Relaxed crystal structures

GdNiO2 (C2/m), relaxed in r2SCAN+U:
{"group": "C2/m", "cell": {"a": 6.304, "b": 3.609, "c": 6.118, "beta": 112.65}, "sites": [["Gd", "2a", 0, 0, 0], ["Ni", "2d", 0, 0.5, 0.5], ["O", "4i", 0.4002, 0, 0.1799]]}
